Relaxed crystal structures

Hf10Ga3Sb3 (P-62m), relaxed in r2SCAN:
{"group": "P-62m", "cell": {"a": 8.2, "c": 5.622}, "sites": [["Hf", "3f", 0.2513, 0, 0], ["Hf", "3g", 0.7572, 0, 0.5], ["Hf", "4h", "1/3", "2/3", 0.2428], ["Ga", "3f", 0.6124, 0, 0], ["Sb", "3g", 0.3969, 0, 0.5]]}

Hf10Ga3Sb3 (Fmm2), relaxed in r2SCAN:
{"group": "Fmm2", "cell": {"a": 5.497, "b": 15.407, "c": 15.308}, "sites": [["Hf", "8d", 0.2468, 0, 0], ["Hf", "8c", 0, 0.1807, 0.8878], ["Hf", "8c", 0, 0.1754, 0.0979], ["Hf", "8c", 0, 0.1029, 0.6749], ["Hf", "8c", 0, 0.1036, 0.3094], ["Ga", "8b", 0.25, 0.25, 0.2421], ["Ga", "4a", 0, 0, 0.1584], ["Sb", "4a", 0, 0, 0.8322], ["Sb", "8c", 0, 0.3354, -0.0066]]}

Hf5Sn2 (Cmcm), relaxed in r2SCAN:
{"group": "Cmcm", "cell": {"a": 4.19, "b": 35.942, "c": 4.166}, "sites": [["Hf", "4c", 0, 0.0309, 0.25], ["Hf", "4c", 0, 0.2498, 0.25], ["Hf", "4c", 0, 0.4673, 0.25], ["Hf", "4c", 0, 0.6088, 0.25], ["Hf", "4c", 0, 0.8239, 0.25], ["Sn", "4c", 0, 0.6894, 0.25], ["Sn", "4c", 0, 0.9054, 0.25]]}

Hf5Sn2 (P-3m1), relaxed in r2SCAN:
{"group": "P-3m1", "cell": {"a": 4.991, "c": 20.944}, "sites": [["Hf", "2c", 0, 0, 0.0719], ["Hf", "2c", 0, 0, 0.2174], ["Hf", "2c", 0, 0, 0.359], ["Hf", "1b", 0, 0, 0.5], ["Hf", "2d", "1/3", "2/3", 0.0106], ["Hf", "2d", "1/3", "2/3", 0.2918], ["Hf", "2d", "1/3", "2/3", 0.5729], ["Hf", "2d", "1/3", "2/3", 0.8621], ["Sn", "2d", "1/3", "2/3", 0.1508], ["Sn", "2d", "1/3", "2/3", 0.4311], ["Sn", "2d", "1/3", "2/3", 0.7155]]}
